Relaxed structures from a DFT study of interstitial N in AlN (P63mc)

They can include metastable forms and reference structures, such as a clean host or a free molecule. Learned potentials proposed many of the starting structures, and made any amorphous part.

A periodic cell (Al150N151, charge +1, net moment 2 μB), relaxed in HSE06:
301
Lattice="15.5237 0 0 -7.7618 13.4439 0 0 0 14.9044" pbc="T T T"
Al 3.104 7.164 0
N 3.104 13.038 1.489
N -0.005 1.785 1.896
N 3.104 1.789 1.896
N 6.213 1.785 1.896
N 9.278 1.865 1.876
N 12.454 1.865 1.876
N -1.537 4.498 1.889
N 1.553 4.471 1.895
N 4.655 4.471 1.895
N 7.745 4.498 1.889
N 10.866 4.496 1.893
N -0.006 7.143 1.892
N 6.214 7.143 1.892
N -3.104 7.175 1.895
N 3.104 7.151 1.9
N 9.312 7.175 1.895
N 1.516 9.778 1.899
N 4.692 9.778 1.899
N -4.658 9.863 1.897
N -1.553 9.857 1.902
N 7.761 9.857 1.902
N 0.009 12.533 1.91
N 6.199 12.533 1.91
N -6.206 12.551 1.894
N -3.109 12.551 1.894
N 3.104 12.028 2.244
Al 1.554 0.898 2.483
Al 4.655 0.898 2.483
Al 7.764 0.901 2.487
Al 13.968 0.901 2.487
Al 10.866 1.19 2.509
Al 0.002 3.582 2.479
Al 3.104 3.579 2.483
Al 6.206 3.582 2.479
Al 9.29 3.643 2.48
Al 12.442 3.643 2.48
Al -1.556 6.274 2.484
Al 1.55 6.258 2.483
Al 4.658 6.258 2.483
Al 7.764 6.274 2.484
Al 10.866 6.289 2.481
Al -0.035 8.905 2.49
Al 3.104 8.928 2.494
Al 6.243 8.905 2.49
Al -3.111 8.964 2.485
Al 9.32 8.964 2.485
Al -4.658 11.653 2.483
Al -1.582 11.65 2.486
Al 7.79 11.65 2.486
Al 1.342 11.461 2.62
Al 4.866 11.461 2.62
N 10.866 0.886 4.349
N 1.551 0.894 4.38
N 4.657 0.894 4.38
N 7.765 0.888 4.385
N 13.967 0.888 4.385
N -0.003 3.582 4.377
N 3.104 3.581 4.38
N 6.211 3.582 4.377
N 9.315 3.583 4.377
N 12.417 3.583 4.377
N -1.557 6.27 4.381
N 1.549 6.268 4.382
N 4.659 6.268 4.382
N 7.765 6.27 4.381
N 10.866 6.276 4.378
N -0.007 8.949 4.389
N 6.215 8.949 4.389
N -3.107 8.962 4.382
N 3.104 8.957 4.395
N 9.315 8.962 4.382
N -1.557 11.649 4.383
N 7.766 11.649 4.383
N -4.658 11.65 4.38
N 1.511 11.616 4.459
N 4.697 11.616 4.459
Al 0.003 1.793 4.967
Al 3.104 1.791 4.968
Al 6.205 1.793 4.967
Al 9.305 1.793 4.977
Al 12.427 1.793 4.977
Al -1.55 4.48 4.97
Al 1.552 4.475 4.968
Al 4.656 4.475 4.968
Al 7.759 4.48 4.97
Al 10.866 4.487 4.966
Al -3.106 7.17 4.969
Al -0.004 7.155 4.976
Al 3.104 7.154 4.973
Al 6.213 7.155 4.976
Al 9.315 7.17 4.969
Al 1.544 9.815 5.02
Al 4.664 9.815 5.02
Al -4.658 9.859 4.97
Al -1.558 9.854 4.975
Al 7.766 9.854 4.975
Al -6.204 12.548 4.972
Al -3.111 12.548 4.972
Al 3.104 12.525 4.962
Al -0.028 12.551 5.009
Al 6.236 12.551 5.009
N 0 1.792 6.862
N 3.104 1.79 6.865
N 6.208 1.792 6.862
N 9.317 1.789 6.867
N 12.415 1.789 6.867
N -1.552 4.48 6.863
N 1.552 4.478 6.864
N 4.656 4.478 6.864
N 7.76 4.48 6.863
N 10.866 4.484 6.859
N -3.105 7.171 6.865
N -0.001 7.165 6.87
N 3.104 7.163 6.869
N 6.209 7.165 6.87
N 9.313 7.171 6.865
N 1.552 9.845 6.9
N 4.657 9.845 6.9
N -4.658 9.86 6.867
N -1.553 9.858 6.87
N 7.761 9.858 6.87
N -6.209 12.547 6.867
N -3.106 12.547 6.867
N -0.008 12.548 6.891
N 3.104 12.546 6.861
N 6.216 12.548 6.891
Al 9.314 3.591 7.446
Al 12.417 3.591 7.446
Al 1.553 0.896 7.453
Al 4.655 0.896 7.453
Al 7.755 0.9 7.457
Al 10.866 0.892 7.461
Al 13.977 0.9 7.457
Al 0.001 3.584 7.451
Al 3.104 3.583 7.452
Al 6.207 3.584 7.451
Al -1.555 6.272 7.453
Al 1.551 6.268 7.456
Al 4.657 6.268 7.456
Al 7.764 6.272 7.453
Al 10.866 6.277 7.451
Al 3.104 8.945 7.476
Al -3.108 8.962 7.455
Al -0.01 8.953 7.467
Al 6.218 8.953 7.467
Al 9.316 8.962 7.455
Al -1.562 11.647 7.464
Al 1.551 11.648 7.461
Al 4.657 11.648 7.461
Al 7.77 11.647 7.464
Al -4.658 11.651 7.456
N 7.755 0.9 9.346
N 13.977 0.9 9.346
N 0 3.586 9.347
N 3.104 3.585 9.349
N 6.208 3.586 9.347
N 9.313 3.595 9.338
N 12.419 3.595 9.338
N -1.554 6.277 9.348
N 7.762 6.277 9.348
N 10.866 6.279 9.346
N 1.552 0.896 9.35
N 4.656 0.896 9.35
N 10.866 0.898 9.362
N 1.552 6.273 9.352
N 4.657 6.273 9.352
N -3.106 8.965 9.351
N -0.006 8.961 9.358
N 3.104 8.956 9.363
N 6.214 8.961 9.358
N 9.315 8.965 9.351
N -1.557 11.65 9.356
N 7.766 11.65 9.356
N -4.658 11.653 9.353
N 1.555 11.654 9.364
N 4.653 11.654 9.364
Al 0.004 1.796 9.936
Al 3.104 1.793 9.936
Al 6.204 1.796 9.936
Al 9.3 1.807 9.914
Al 12.431 1.807 9.914
Al -1.55 4.486 9.93
Al 1.553 4.48 9.936
Al 4.656 4.48 9.936
Al 7.758 4.486 9.93
Al 10.866 4.489 9.927
Al -3.106 7.173 9.934
Al -0.001 7.167 9.938
Al 3.104 7.163 9.944
Al 6.209 7.167 9.938
Al 9.314 7.173 9.934
Al -4.658 9.86 9.938
Al -1.557 9.859 9.942
Al 1.55 9.851 9.933
Al 4.659 9.851 9.933
Al 7.765 9.859 9.942
Al -6.207 12.55 9.94
Al -3.108 12.55 9.94
Al 3.104 12.549 9.948
Al -0.009 12.552 9.928
Al 6.217 12.552 9.928
N 0.003 1.796 11.834
N 3.104 1.794 11.833
N 6.206 1.796 11.834
N 9.29 1.819 11.801
N 12.442 1.819 11.801
N -1.546 4.491 11.826
N 1.553 4.482 11.833
N 4.655 4.482 11.833
N 7.754 4.491 11.826
N 10.866 4.491 11.824
N -3.105 7.176 11.831
N 0.002 7.171 11.834
N 3.104 7.169 11.84
N 6.207 7.171 11.834
N 9.313 7.176 11.831
N -4.658 9.862 11.835
N -1.553 9.863 11.839
N 1.551 9.852 11.829
N 4.658 9.852 11.829
N 7.761 9.863 11.839
N -6.209 12.551 11.838
N -3.107 12.551 11.838
N -0.01 12.555 11.825
N 6.218 12.555 11.825
N 3.104 12.562 11.876
Al 10.866 0.97 12.329
Al 1.554 0.9 12.42
Al 4.655 0.9 12.42
Al 7.758 0.904 12.41
Al 13.974 0.904 12.41
Al 0.001 3.589 12.416
Al 3.104 3.586 12.418
Al 6.207 3.589 12.416
Al 9.308 3.607 12.405
Al 12.424 3.607 12.405
Al -1.553 6.281 12.415
Al 1.552 6.272 12.42
Al 4.657 6.272 12.42
Al 7.761 6.281 12.415
Al 10.866 6.283 12.414
Al -3.107 8.966 12.42
Al -0.005 8.959 12.418
Al 3.104 8.959 12.419
Al 6.213 8.959 12.418
Al 9.315 8.966 12.42
Al 1.521 11.637 12.382
Al 4.687 11.637 12.382
Al -4.658 11.654 12.42
Al -1.558 11.655 12.421
Al 7.766 11.655 12.421
N 10.866 1.007 14.197
N 1.55 0.899 14.318
N 4.658 0.899 14.318
N 7.769 0.898 14.317
N 13.963 0.898 14.317
N -0.001 3.586 14.316
N 3.104 3.584 14.316
N 6.21 3.586 14.316
N 9.308 3.616 14.302
N 12.424 3.616 14.302
N -1.552 6.285 14.311
N 1.552 6.273 14.318
N 4.656 6.273 14.318
N 7.761 6.285 14.311
N 10.866 6.289 14.313
N -3.105 8.97 14.319
N -0.001 8.965 14.316
N 3.104 8.964 14.323
N 6.209 8.965 14.316
N 9.313 8.97 14.319
N 1.547 11.649 14.289
N 4.661 11.649 14.289
N -4.658 11.655 14.318
N -1.546 11.657 14.324
N 7.755 11.657 14.324
Al 3.104 12.631 14.52
Al -0.001 1.795 14.901
Al 3.104 1.794 14.902
Al 6.209 1.795 14.901
Al 9.307 1.831 14.868
Al 12.425 1.831 14.868
Al -1.545 4.497 14.894
Al 1.553 4.479 14.901
Al 4.655 4.479 14.901
Al 7.754 4.497 14.894
Al 10.866 4.5 14.891
Al -3.104 7.178 14.899
Al 0 7.169 14.898
Al 6.208 7.169 14.898
Al 9.312 7.178 14.899
Al -4.658 9.863 14.902
Al -1.552 9.86 14.902
Al 1.55 9.853 14.899
Al 4.658 9.853 14.899
Al 7.761 9.86 14.902
Al 0.007 12.55 14.902
Al 6.201 12.55 14.902
Al -6.209 12.551 14.899
Al -3.106 12.551 14.899

A periodic cell (Al150N151, net moment 1 μB), relaxed in HSE06:
301
Lattice="15.5237 0 0 -7.7618 13.4439 0 0 0 14.9044" pbc="T T T"
Al 0 1.792 0
Al 9.313 1.792 0
Al 12.418 1.794 0.001
Al -1.553 4.48 0.002
Al 10.866 4.48 0.002
Al -3.105 7.169 0.003
Al 0.001 7.167 0.001
Al 9.312 7.166 0.001
Al -4.658 9.856 0.003
Al -1.553 9.856 0.002
Al 3.104 12.551 0.002
Al 6.209 12.551 0.002
N 4.656 4.391 1.78
N 0.001 1.794 1.898
N 3.1 1.769 1.884
N 6.213 1.769 1.884
N 9.312 1.794 1.898
N 12.418 1.795 1.898
N -1.551 4.48 1.9
N 1.561 4.484 1.895
N 7.751 4.484 1.895
N 10.864 4.48 1.9
N -3.105 7.167 1.9
N 0.008 7.165 1.903
N 3.097 7.183 1.858
N 6.216 7.183 1.858
N 9.305 7.165 1.903
N -4.658 9.853 1.9
N -1.553 9.853 1.9
N 1.55 9.86 1.891
N 4.656 9.861 1.895
N 7.763 9.86 1.891
N -6.21 12.54 1.893
N -3.105 12.536 1.895
N -0.001 12.54 1.893
N 3.104 12.551 1.9
N 6.208 12.551 1.9
Al 4.656 6.215 2.201
Al 1.548 0.886 2.478
Al 4.656 0.884 2.476
Al 7.765 0.886 2.478
Al 10.866 0.9 2.484
Al 13.97 0.9 2.484
Al 0.005 3.588 2.484
Al 3.107 3.561 2.463
Al 6.206 3.561 2.463
Al 9.308 3.588 2.484
Al 12.418 3.587 2.485
Al -1.55 6.272 2.482
Al 1.57 6.277 2.489
Al 7.743 6.277 2.489
Al 10.863 6.272 2.482
Al -3.105 8.959 2.485
Al 0.002 8.961 2.483
Al 3.103 8.968 2.477
Al 6.21 8.968 2.477
Al 9.31 8.961 2.484
Al -4.659 11.646 2.482
Al -1.552 11.646 2.482
Al 1.552 11.653 2.479
Al 4.656 11.654 2.486
Al 7.761 11.653 2.479
N 4.657 5.773 3.985
N 1.535 0.875 4.375
N 4.656 0.877 4.38
N 7.778 0.875 4.375
N 10.868 0.905 4.382
N 13.969 0.905 4.382
N 3.061 3.502 4.37
N 6.252 3.502 4.37
N 0.003 3.593 4.383
N 9.31 3.593 4.383
N 12.418 3.589 4.383
N -1.554 6.273 4.38
N 1.571 6.291 4.398
N 7.741 6.291 4.398
N 10.867 6.273 4.38
N -3.105 8.959 4.383
N -0.001 8.964 4.386
N 3.071 9.031 4.373
N 6.241 9.03 4.373
N 9.314 8.964 4.386
N -4.66 11.645 4.382
N -1.551 11.645 4.382
N 1.548 11.672 4.377
N 4.656 11.663 4.385
N 7.765 11.672 4.377
Al 3.082 1.738 4.971
Al 6.231 1.737 4.971
Al 0 1.796 4.965
Al 9.313 1.796 4.965
Al 12.418 1.798 4.968
Al 4.657 4.238 4.983
Al -1.552 4.482 4.969
Al 1.563 4.479 4.973
Al 7.75 4.479 4.973
Al 10.865 4.482 4.969
Al -3.105 7.168 4.969
Al -0.014 7.17 4.973
Al 9.326 7.17 4.973
Al -4.655 9.855 4.971
Al -1.556 9.855 4.971
Al 1.528 9.903 4.973
Al 4.656 9.871 4.975
Al 7.785 9.902 4.973
Al -6.21 12.544 4.97
Al -3.105 12.532 4.968
Al -0.001 12.544 4.97
Al 3.103 12.558 4.967
Al 6.209 12.558 4.967
N 4.656 6.616 5.051
Al 2.963 7.332 5.107
Al 6.349 7.332 5.107
N 0 1.795 6.864
N 3.099 1.777 6.868
N 6.214 1.777 6.868
N 9.312 1.795 6.864
N 12.418 1.797 6.867
N 4.656 4.417 6.853
N -1.554 4.483 6.867
N 1.554 4.488 6.872
N 7.759 4.488 6.872
N 10.867 4.483 6.867
N -3.105 7.171 6.866
N -0.018 7.173 6.87
N 9.33 7.173 6.87
N -4.656 9.859 6.868
N -1.555 9.859 6.868
N 1.54 9.883 6.873
N 4.656 9.867 6.879
N 7.773 9.883 6.873
N -6.207 12.55 6.867
N -3.105 12.541 6.865
N -0.004 12.55 6.867
N 3.102 12.556 6.867
N 6.211 12.556 6.867
N 3.012 7.241 6.974
N 6.301 7.241 6.974
Al 4.656 6.29 7.255
Al 1.547 0.893 7.457
Al 4.656 0.888 7.452
Al 7.766 0.893 7.457
Al 10.866 0.903 7.453
Al 13.97 0.903 7.453
Al -0.002 3.586 7.451
Al 3.097 3.571 7.462
Al 6.216 3.571 7.462
Al 9.314 3.586 7.451
Al 12.418 3.587 7.454
Al -1.561 6.274 7.457
Al 1.518 6.275 7.495
Al 7.795 6.275 7.495
Al 10.874 6.274 7.457
Al -3.105 8.962 7.455
Al -0.003 8.966 7.457
Al 3.089 9.012 7.508
Al 6.224 9.012 7.508
Al 9.316 8.966 7.457
Al -4.658 11.65 7.455
Al -1.553 11.65 7.455
Al 1.547 11.667 7.461
Al 4.656 11.665 7.455
Al 7.766 11.667 7.461
N 4.656 0.892 9.347
N -0.005 3.584 9.348
N 9.318 3.584 9.348
N 4.656 6.273 9.273
N 1.549 0.896 9.352
N 7.764 0.896 9.352
N 10.866 0.901 9.35
N 13.97 0.901 9.35
N 3.099 3.581 9.353
N 6.214 3.581 9.353
N 12.418 3.587 9.352
N -1.557 6.275 9.354
N 1.534 6.269 9.378
N 7.778 6.269 9.378
N 10.869 6.275 9.354
N -3.105 8.962 9.353
N -0.001 8.965 9.355
N 3.103 8.99 9.388
N 6.21 8.99 9.388
N 9.314 8.965 9.355
N -4.658 11.651 9.352
N -1.553 11.651 9.352
N 1.55 11.659 9.357
N 4.656 11.664 9.353
N 7.762 11.659 9.357
Al -0.002 1.794 9.937
Al 3.105 1.788 9.932
Al 6.208 1.788 9.932
Al 9.315 1.794 9.937
Al 12.418 1.796 9.938
Al -1.554 4.482 9.939
Al 1.546 4.477 9.938
Al 4.656 4.501 9.903
Al 7.767 4.476 9.938
Al 10.867 4.482 9.939
Al -3.105 7.171 9.943
Al -0.008 7.174 9.948
Al 3.118 7.166 9.897
Al 6.195 7.166 9.897
Al 9.321 7.174 9.948
Al -4.657 9.859 9.94
Al -1.554 9.859 9.94
Al -6.208 12.55 9.94
Al -3.105 12.545 9.937
Al -0.003 12.55 9.94
Al 3.103 12.555 9.94
Al 6.209 12.555 9.94
Al 1.543 9.869 9.952
Al 4.656 9.879 9.958
Al 7.77 9.869 9.952
N -0.002 1.793 11.835
N 3.104 1.783 11.824
N 6.209 1.783 11.824
N 9.314 1.793 11.835
N 12.418 1.794 11.836
N -1.554 4.482 11.837
N 1.545 4.477 11.829
N 4.656 4.483 11.818
N 7.768 4.477 11.829
N 10.866 4.482 11.837
N -3.105 7.17 11.84
N -0.007 7.174 11.841
N 3.108 7.169 11.818
N 6.205 7.169 11.818
N 9.32 7.174 11.841
N -4.656 9.858 11.837
N -1.555 9.858 11.837
N 1.544 9.864 11.843
N 4.656 9.871 11.846
N 7.769 9.864 11.843
N -6.209 12.546 11.836
N -3.105 12.543 11.833
N -0.002 12.546 11.836
N 3.104 12.551 11.838
N 6.209 12.551 11.838
Al 1.55 0.895 12.418
Al 4.656 0.891 12.413
Al 7.762 0.895 12.418
Al 10.866 0.899 12.423
Al 13.97 0.899 12.423
Al -0.002 3.584 12.422
Al 3.098 3.578 12.391
Al 6.215 3.578 12.391
Al 9.315 3.584 12.423
Al 12.418 3.586 12.423
Al -1.554 6.273 12.426
Al 1.551 6.273 12.4
Al 4.656 6.274 12.404
Al 7.761 6.273 12.4
Al 10.867 6.273 12.426
Al -3.105 8.962 12.424
Al -0.004 8.963 12.427
Al 3.103 8.965 12.404
Al 6.21 8.965 12.404
Al 9.317 8.963 12.427
Al -4.657 11.65 12.421
Al -1.553 11.65 12.421
Al 1.551 11.655 12.424
Al 4.656 11.659 12.428
Al 7.761 11.655 12.424
N 1.547 0.89 14.314
N 4.656 0.889 14.31
N 7.766 0.89 14.314
N 10.867 0.898 14.32
N 13.97 0.898 14.32
N -0.002 3.584 14.32
N 3.086 3.566 14.28
N 6.226 3.566 14.28
N 9.315 3.584 14.32
N 12.418 3.586 14.32
N -1.553 6.273 14.324
N 1.547 6.27 14.3
N 4.656 6.266 14.322
N 7.766 6.27 14.3
N 10.866 6.273 14.324
N -3.105 8.961 14.321
N -0.002 8.96 14.323
N 3.103 8.97 14.302
N 6.21 8.97 14.302
N 9.314 8.96 14.323
N -4.658 11.647 14.318
N -1.553 11.647 14.318
N 1.554 11.653 14.319
N 4.656 11.656 14.323
N 7.759 11.653 14.319
Al 4.656 4.431 14.823
Al 3.101 1.782 14.892
Al 6.212 1.782 14.892
Al 1.555 4.479 14.893
Al 7.758 4.479 14.893
Al 3.086 7.181 14.864
Al 6.227 7.181 14.864
Al 1.551 9.861 14.899
Al 4.656 9.861 14.896
Al 7.762 9.861 14.899
Al -6.21 12.544 14.902
Al -3.105 12.542 14.902
Al -0.001 12.544 14.902

A periodic cell (Al150N151, charge -1), relaxed in HSE06:
301
Lattice="15.5237 0 0 -7.7618 13.4439 0 0 0 14.9044" pbc="T T T"
Al 0.001 1.793 0.004
Al 9.314 1.792 0.003
Al 12.42 1.792 0.005
Al -1.551 4.48 0.006
Al 10.866 4.481 0.003
Al -3.107 7.171 0.002
Al -4.662 9.859 0.002
Al -1.557 9.861 0.006
Al -6.212 12.548 0.002
Al -0.002 12.548 0.002
Al 3.106 12.547 0.006
Al 6.209 12.546 0.004
Al -3.107 12.551 0.002
N 4.666 4.427 1.796
N 6.261 7.189 1.795
N 0 1.795 1.902
N 3.103 1.792 1.894
N 6.214 1.785 1.889
N 9.317 1.79 1.9
N 12.421 1.791 1.901
N -1.549 4.481 1.902
N 1.558 4.489 1.893
N 7.759 4.483 1.894
N 10.87 4.48 1.9
N -3.104 7.173 1.896
N -0.001 7.174 1.894
N 3.117 7.163 1.89
N 9.323 7.169 1.889
N 4.653 9.849 1.893
N -4.66 9.861 1.899
N -1.558 9.862 1.902
N 1.548 9.857 1.894
N 7.761 9.86 1.894
N -6.213 12.549 1.9
N -3.109 12.549 1.899
N -0.003 12.545 1.896
N 3.106 12.544 1.902
N 6.207 12.545 1.902
Al 4.714 6.241 2.298
Al 1.555 0.9 2.485
Al 4.659 0.901 2.484
Al 7.761 0.895 2.486
Al 10.868 0.894 2.488
Al 13.973 0.895 2.488
Al 0.01 3.591 2.49
Al 3.123 3.595 2.47
Al 6.205 3.581 2.499
Al 9.311 3.587 2.487
Al 12.421 3.584 2.488
Al -1.554 6.276 2.482
Al 1.556 6.281 2.49
Al 7.763 6.279 2.499
Al 10.867 6.274 2.486
Al 6.209 8.94 2.47
Al -3.11 8.964 2.487
Al -0.005 8.965 2.486
Al 3.099 8.955 2.49
Al 9.311 8.957 2.484
Al 4.657 11.639 2.49
Al 7.76 11.647 2.485
Al -4.661 11.653 2.485
Al -1.556 11.655 2.487
Al 1.55 11.651 2.482
N 5.144 5.993 4.033
N 1.555 0.901 4.382
N 4.655 0.893 4.383
N 7.774 0.88 4.381
N 10.874 0.891 4.385
N 13.976 0.893 4.385
N 6.25 3.508 4.394
N 0.012 3.594 4.389
N 3.117 3.606 4.369
N 9.33 3.575 4.382
N 12.427 3.58 4.385
N -1.579 6.272 4.378
N 1.471 6.3 4.38
N 7.849 6.276 4.394
N 10.887 6.271 4.381
N 6.197 8.941 4.369
N -3.114 8.966 4.386
N -0.023 8.975 4.39
N 3.041 9.019 4.38
N 9.316 8.966 4.383
N 4.655 11.635 4.389
N 7.759 11.646 4.382
N -4.662 11.654 4.382
N -1.561 11.657 4.386
N 1.54 11.675 4.378
Al 0.005 1.799 4.967
Al 3.11 1.81 4.964
Al 6.224 1.763 4.981
Al 9.317 1.788 4.967
Al 12.423 1.79 4.97
Al -1.548 4.482 4.969
Al 1.574 4.511 4.977
Al 4.693 4.47 4.993
Al 7.766 4.478 4.962
Al 10.872 4.48 4.967
Al 6.238 7.144 4.992
Al -3.112 7.173 4.973
Al -0.063 7.18 4.978
Al 9.346 7.171 4.981
Al 4.641 9.825 4.977
Al 7.749 9.845 4.964
Al -4.666 9.864 4.971
Al -1.571 9.869 4.976
Al 1.512 9.907 4.978
Al 3.106 12.543 4.969
Al 6.206 12.54 4.967
Al -6.215 12.55 4.967
Al -3.114 12.552 4.971
Al -0.007 12.552 4.973
Al 2.844 7.32 5.13
N 4.355 6.445 5.206
N -0.002 1.794 6.866
N 3.097 1.787 6.863
N 6.221 1.765 6.879
N 9.32 1.785 6.868
N 12.422 1.79 6.868
N 4.684 4.392 6.907
N -1.553 4.483 6.87
N 1.553 4.493 6.878
N 7.777 4.472 6.87
N 10.876 4.479 6.868
N -3.111 7.175 6.871
N -0.046 7.178 6.877
N 6.299 7.191 6.906
N 9.343 7.173 6.879
N -4.661 9.864 6.869
N -1.566 9.866 6.873
N 1.522 9.893 6.877
N 4.647 9.852 6.878
N 7.762 9.867 6.863
N -6.214 12.549 6.865
N -3.112 12.548 6.869
N -0.007 12.549 6.871
N 3.103 12.547 6.87
N 6.207 12.548 6.866
N 2.942 7.263 7.024
Al 4.621 6.294 7.2
Al 1.551 0.897 7.449
Al 9.322 3.58 7.448
Al 7.76 11.651 7.449
Al 4.655 0.899 7.451
Al 7.768 0.891 7.46
Al 10.87 0.894 7.454
Al 13.973 0.895 7.452
Al 0.003 3.586 7.451
Al 3.112 3.582 7.46
Al 6.23 3.563 7.464
Al 12.422 3.582 7.454
Al -1.574 6.273 7.465
Al 1.487 6.275 7.516
Al 7.79 6.267 7.464
Al 10.873 6.27 7.46
Al -3.114 8.965 7.457
Al -0.013 8.97 7.463
Al 3.071 9.018 7.516
Al 6.215 8.957 7.46
Al 9.31 8.963 7.451
Al 4.657 11.648 7.451
Al -4.663 11.654 7.453
Al -1.56 11.657 7.457
Al 1.542 11.669 7.465
N 1.549 0.895 9.349
N 4.654 0.895 9.35
N 9.326 3.578 9.348
N 4.646 6.28 9.27
N 9.313 8.965 9.35
N 7.761 11.654 9.349
N 7.767 0.894 9.357
N 10.87 0.895 9.353
N 13.971 0.896 9.351
N -0.007 3.58 9.351
N 3.092 3.58 9.358
N 6.225 3.575 9.362
N 12.421 3.582 9.353
N -1.564 6.273 9.362
N 1.514 6.263 9.398
N 7.778 6.265 9.361
N 10.871 6.27 9.357
N -3.11 8.964 9.356
N -0.008 8.966 9.362
N 3.094 9.001 9.397
N 6.207 8.975 9.358
N -4.661 11.653 9.352
N -1.556 11.654 9.356
N 1.547 11.661 9.362
N 4.657 11.659 9.351
Al -0.001 1.791 9.936
Al 3.103 1.792 9.933
Al 6.209 1.79 9.934
Al 9.317 1.791 9.939
Al 12.42 1.791 9.939
Al -1.554 4.48 9.941
Al 1.544 4.473 9.946
Al 4.658 4.505 9.88
Al 7.771 4.475 9.93
Al 10.869 4.478 9.939
Al -3.111 7.171 9.945
Al 3.11 7.167 9.88
Al 6.189 7.156 9.88
Al 9.316 7.171 9.934
Al -4.662 9.861 9.938
Al -1.56 9.863 9.942
Al 4.659 9.869 9.946
Al 7.761 9.859 9.933
Al -6.213 12.549 9.936
Al 3.105 12.549 9.941
Al 6.209 12.548 9.936
Al -3.11 12.55 9.938
Al -0.004 12.551 9.945
Al -0.018 7.175 9.959
Al 1.539 9.871 9.959
N -0.002 1.792 11.836
N 3.103 1.785 11.828
N 6.209 1.783 11.828
N 9.317 1.79 11.837
N 12.42 1.792 11.838
N -1.554 4.481 11.84
N 1.544 4.477 11.838
N 4.657 4.482 11.804
N 7.773 4.474 11.821
N 10.869 4.479 11.837
N -3.106 7.172 11.841
N 3.102 7.171 11.807
N 6.208 7.169 11.804
N 9.322 7.175 11.828
N -4.658 9.861 11.836
N -1.559 9.862 11.839
N 4.656 9.867 11.838
N 7.767 9.863 11.828
N -6.212 12.548 11.835
N -3.108 12.547 11.836
N -0.003 12.547 11.841
N 3.104 12.548 11.84
N 6.209 12.549 11.836
N -0.011 7.176 11.851
N 1.541 9.865 11.851
Al 1.552 0.897 12.421
Al 4.656 0.897 12.418
Al 7.761 0.897 12.422
Al 10.867 0.896 12.425
Al 13.972 0.895 12.424
Al -0.001 3.584 12.426
Al 3.105 3.584 12.392
Al 6.213 3.584 12.386
Al 9.315 3.584 12.423
Al 12.419 3.584 12.425
Al -1.557 6.273 12.429
Al 1.555 6.276 12.403
Al 4.654 6.275 12.385
Al 7.764 6.271 12.386
Al 10.865 6.273 12.422
Al -3.109 8.964 12.424
Al -0.008 8.967 12.431
Al 3.103 8.958 12.403
Al 6.21 8.962 12.392
Al 9.313 8.963 12.418
Al -4.66 11.653 12.422
Al -1.557 11.653 12.424
Al 1.551 11.655 12.429
Al 4.657 11.652 12.426
Al 7.761 11.651 12.421
N 1.55 0.895 14.319
N 4.656 0.896 14.315
N 7.765 0.894 14.317
N 10.868 0.895 14.322
N 13.972 0.895 14.322
N -0.001 3.585 14.322
N 3.094 3.576 14.285
N 6.225 3.575 14.278
N 9.318 3.582 14.32
N 12.42 3.583 14.322
N -1.555 6.272 14.324
N 1.551 6.276 14.307
N 4.66 6.272 14.294
N 7.778 6.265 14.278
N 10.87 6.272 14.317
N -3.108 8.964 14.321
N -0.006 8.965 14.324
N 3.102 8.962 14.307
N 6.211 8.975 14.285
N 9.313 8.962 14.315
N -4.659 11.652 14.32
N -1.556 11.652 14.321
N 1.552 11.653 14.324
N 4.656 11.652 14.322
N 7.761 11.653 14.319
Al 4.663 4.455 14.838
Al 6.235 7.177 14.838
Al 3.104 1.795 14.9
Al 6.212 1.795 14.899
Al 1.558 4.483 14.896
Al 7.758 4.483 14.896
Al 0.001 7.17 14.902
Al 3.105 7.17 14.885
Al 9.312 7.166 14.899
Al 1.552 9.857 14.902
Al 4.658 9.852 14.896
Al 7.759 9.857 14.9
